Relaxed crystal structures

Mn2V2O7 (C2/m), relaxed in r2SCAN+U+rVV10:
{"group": "C2/m", "cell": {"a": 6.53, "b": 8.699, "c": 4.975, "beta": 102.44}, "sites": [["Mn", "4g", 0, 0.3104, 0], ["V", "4i", 0.2418, 0, 0.4015], ["O", "2c", 0, 0, 0.5], ["O", "4i", 0.4154, 0, 0.7199], ["O", "8j", 0.2332, 0.1638, 0.2108]]}

KMnO2 (P21/m), relaxed in HSE06:
{"group": "P2_1/m", "cell": {"a": 5.761, "b": 2.884, "c": 6.894, "beta": 84.26}, "sites": [["K", "2e", 0.2291, 0.25, 0.1378], ["Mn", "2e", 0.3062, 0.25, 0.6249], ["O", "2e", 0.7358, 0.25, 0.1924], ["O", "2e", 0.6921, 0.25, 0.56]]}

KMnO2 (Pnma), relaxed in r2SCAN+U+rVV10:
{"group": "Pnma", "cell": {"a": 13.915, "b": 2.893, "c": 5.26}, "sites": [["K", "4c", 0.8125, 0.25, 0.2243], ["Mn", "4c", 0.0573, 0.25, 0.2846], ["O", "4c", 0.851, 0.25, 0.7296], ["O", "4c", 0.0344, 0.25, 0.7219]]}
